Relaxed structures: Fm-3m Al(111) on F-43m InP(111)A

9 cells of Al(111) on 4 of InP(111)A, with [1-10] along [10-1]; the film is strained by −1.4% and −1.4% in the plane and +1.2% along its normal. The learned potential PET-MAD placed the film on the substrate, for up to three pairs of terminations. DFT then relaxed up to 6 Å on each side of the interface, with the rest of the substrate held and the rest of the film rigid, and the same atoms of each slab alone.

The interface (Al54In28P28), relaxed in r2SCAN+rVV10:
110
Lattice="8.3241 0 0 4.162 7.2089 0 0 0 50.4" pbc="T T F"
P 4.209 2.432 6.864
P 8.28 2.431 6.861
P 6.242 5.951 6.861
In 6.245 3.604 7.937
In 0.385 0.223 7.962
In 3.786 0.215 7.954
In 2.081 3.165 7.961
P 6.245 3.603 10.498
P 10.407 3.626 10.471
P 8.344 7.197 10.47
P 12.468 7.197 10.472
In 2.082 1.201 11.337
In 6.243 1.217 11.322
In 4.178 4.798 11.322
In 8.311 4.798 11.321
P 2.081 1.202 13.877
P 6.243 1.202 13.877
P 4.162 4.806 13.877
P 8.324 4.806 13.877
In 4.162 2.403 14.727
In 8.324 2.403 14.727
In 6.243 6.007 14.727
In 10.405 6.007 14.727
P 4.162 2.403 17.276
P 8.324 2.403 17.276
P 6.243 6.007 17.276
P 10.405 6.007 17.276
In 0 0 18.125
In 4.162 0 18.125
In 2.081 3.604 18.125
In 6.243 3.604 18.125
P 0 0 20.674
P 4.162 0 20.674
P 2.081 3.604 20.674
P 6.243 3.604 20.674
In 2.081 1.202 21.524
In 6.243 1.202 21.524
In 4.162 4.806 21.524
In 8.324 4.806 21.524
P 2.081 1.202 24.072
P 6.243 1.202 24.072
P 4.162 4.806 24.072
P 8.324 4.806 24.072
In 8.323 2.408 24.901
In 6.247 6.005 24.901
In 10.402 6.006 24.893
In 4.162 2.403 24.976
P 8.335 2.459 27.437
P 6.29 5.998 27.437
P 10.39 6.005 27.426
P 4.179 2.42 27.564
In 0.016 0.016 28.067
In 4.179 0 28.411
In 10.406 3.63 28.416
In 6.268 3.625 28.451
P 0.024 0.034 30.682
Al 6.841 3.971 31.124
Al 9.822 3.994 31.073
Al 8.352 6.544 31.071
Al 2.808 1.646 32.018
Al 5.52 1.649 32.004
Al 8.332 1.982 32.008
Al 4.166 3.995 32.007
Al 5.868 6.259 32.009
Al 10.832 6.279 32.037
Al 8.279 4.811 34.233
Al 5.473 0.009 34.316
Al 4.126 2.411 34.327
Al 6.892 2.423 34.323
Al 5.516 4.804 34.326
Al 11.042 4.78 34.317
Al 2.718 0.004 34.355
Al 9.66 2.399 34.353
Al 12.425 7.205 34.368
Al 1.278 0.77 36.654
Al 4.053 0.77 36.654
Al 6.828 0.77 36.654
Al 2.666 3.173 36.654
Al 5.44 3.173 36.654
Al 8.215 3.173 36.654
Al 4.053 5.575 36.654
Al 6.828 5.575 36.654
Al 9.602 5.575 36.654
Al 2.666 1.571 38.979
Al 5.44 1.571 38.979
Al 8.215 1.571 38.979
Al 4.053 3.974 38.979
Al 6.828 3.974 38.979
Al 9.602 3.974 38.979
Al 5.44 6.377 38.979
Al 8.215 6.377 38.979
Al 10.99 6.377 38.979
Al 4.055 2.376 41.298
Al 6.83 2.376 41.298
Al 9.604 2.376 41.298
Al 5.442 4.779 41.298
Al 8.217 4.779 41.298
Al 10.992 4.779 41.298
Al 6.83 7.182 41.298
Al 9.604 7.182 41.298
Al 12.379 7.182 41.298
Al 1.276 0.78 43.635
Al 4.051 0.78 43.635
Al 6.826 0.78 43.635
Al 2.664 3.183 43.635
Al 5.439 3.183 43.635
Al 8.213 3.183 43.635
Al 4.051 5.586 43.635
Al 6.826 5.586 43.635
Al 9.601 5.586 43.635

The strained slab of Fm-3m Al(111) alone (Al54), relaxed in r2SCAN+rVV10:
54
Lattice="8.3241 0 0 4.162 7.2089 0 0 0 25.6" pbc="T T F"
Al 2.817 1.678 6.963
Al 5.592 1.678 6.963
Al 8.367 1.678 6.963
Al 4.205 4.081 6.963
Al 6.979 4.081 6.963
Al 9.754 4.081 6.963
Al 5.592 6.484 6.963
Al 8.367 6.484 6.963
Al 11.142 6.484 6.963
Al 2.793 0.063 9.324
Al 5.568 0.063 9.324
Al 8.343 0.063 9.324
Al 4.181 2.466 9.324
Al 6.955 2.466 9.324
Al 9.73 2.466 9.324
Al 5.568 4.869 9.324
Al 8.343 4.869 9.324
Al 11.117 4.869 9.324
Al 1.381 0.852 11.637
Al 4.156 0.852 11.637
Al 6.93 0.852 11.637
Al 2.768 3.255 11.637
Al 5.543 3.255 11.637
Al 8.318 3.255 11.637
Al 4.156 5.658 11.637
Al 6.93 5.658 11.637
Al 9.705 5.658 11.637
Al 2.768 1.653 13.962
Al 5.543 1.653 13.962
Al 8.318 1.653 13.962
Al 4.156 4.056 13.962
Al 6.93 4.056 13.962
Al 9.705 4.056 13.962
Al 5.543 6.459 13.962
Al 8.318 6.459 13.962
Al 11.092 6.459 13.962
Al 2.77 0.055 16.281
Al 5.545 0.055 16.281
Al 8.32 0.055 16.281
Al 4.158 2.458 16.281
Al 6.932 2.458 16.281
Al 9.707 2.458 16.281
Al 5.545 4.861 16.281
Al 8.32 4.861 16.281
Al 11.094 4.861 16.281
Al 1.379 0.862 18.618
Al 4.154 0.862 18.618
Al 6.929 0.862 18.618
Al 2.767 3.265 18.618
Al 5.541 3.265 18.618
Al 8.316 3.265 18.618
Al 4.154 5.668 18.618
Al 6.929 5.668 18.618
Al 9.703 5.668 18.618

The interface (Al54In28P28), relaxed in r2SCAN+rVV10:
110
Lattice="8.3241 0 0 4.162 7.2089 0 0 0 50.4" pbc="T T F"
In 2.091 1.188 7.012
P 10.403 6.006 8.091
P 4.054 2.339 8.307
P 8.445 2.329 8.299
P 6.247 6.134 8.311
In 6.249 3.601 8.823
In 10.407 3.769 9.234
In 8.472 7.128 9.238
In 12.339 7.119 9.234
P 6.243 3.603 11.518
P 2.084 3.61 11.764
P 4.159 7.205 11.762
P 8.328 7.207 11.764
In 2.081 1.202 12.532
In 6.243 1.202 12.532
In 4.162 4.806 12.532
In 8.324 4.806 12.532
P 2.081 1.202 15.08
P 6.243 1.202 15.08
P 4.162 4.806 15.08
P 8.324 4.806 15.08
In 4.162 2.403 15.93
In 8.324 2.403 15.93
In 6.243 6.007 15.93
In 10.405 6.007 15.93
P 4.162 2.403 18.479
P 8.324 2.403 18.479
P 6.243 6.007 18.479
P 10.405 6.007 18.479
In 0 0 19.328
In 4.162 0 19.328
In 2.081 3.604 19.328
In 6.243 3.604 19.328
P 0 0 21.877
P 4.162 0 21.877
P 2.081 3.604 21.877
P 6.243 3.604 21.877
In 2.081 1.202 22.726
In 6.243 1.202 22.726
In 4.162 4.806 22.726
In 8.324 4.806 22.726
P 2.08 1.215 25.259
P 6.254 1.217 25.261
P 4.168 4.819 25.26
P 8.325 4.819 25.341
In 4.167 2.413 26.064
In 6.211 6.044 26.143
In 10.442 6.04 26.131
In 8.33 2.381 26.154
P 4.169 2.412 28.597
P 8.338 2.2 28.731
P 6.051 6.143 28.719
P 10.663 6.168 28.704
In 6.326 3.67 29.22
In 10.343 3.694 29.199
In 8.353 7.113 29.18
Al 8.39 1.717 31.239
Al 5.614 6.53 31.195
Al 11.14 6.525 31.169
Al 2.777 1.698 31.872
Al 5.625 1.692 31.853
Al 6.995 4.134 31.946
Al 9.743 4.125 31.941
Al 4.193 4.169 31.858
Al 8.364 6.523 31.944
Al 8.312 0.095 34.058
Al 2.74 0.095 34.166
Al 5.574 0.1 34.191
Al 4.153 2.502 34.197
Al 6.937 2.482 34.183
Al 9.689 2.475 34.158
Al 5.529 4.92 34.185
Al 8.327 4.908 34.239
Al 11.109 4.928 34.186
Al 1.327 0.869 36.494
Al 4.101 0.869 36.494
Al 6.876 0.869 36.494
Al 2.714 3.272 36.494
Al 5.488 3.272 36.494
Al 8.263 3.272 36.494
Al 4.101 5.675 36.494
Al 6.876 5.675 36.494
Al 9.65 5.675 36.494
Al 2.714 1.67 38.819
Al 5.488 1.67 38.819
Al 8.263 1.67 38.819
Al 4.101 4.073 38.819
Al 6.876 4.073 38.819
Al 9.65 4.073 38.819
Al 5.488 6.476 38.819
Al 8.263 6.476 38.819
Al 11.038 6.476 38.819
Al 2.716 0.073 41.138
Al 5.49 0.073 41.138
Al 8.265 0.073 41.138
Al 4.103 2.475 41.138
Al 6.878 2.475 41.138
Al 9.652 2.475 41.138
Al 5.49 4.878 41.138
Al 8.265 4.878 41.138
Al 11.04 4.878 41.138
Al 1.325 0.879 43.474
Al 4.099 0.879 43.474
Al 6.874 0.879 43.474
Al 2.712 3.283 43.474
Al 5.487 3.283 43.474
Al 8.261 3.283 43.474
Al 4.099 5.686 43.474
Al 6.874 5.686 43.474
Al 9.649 5.686 43.474
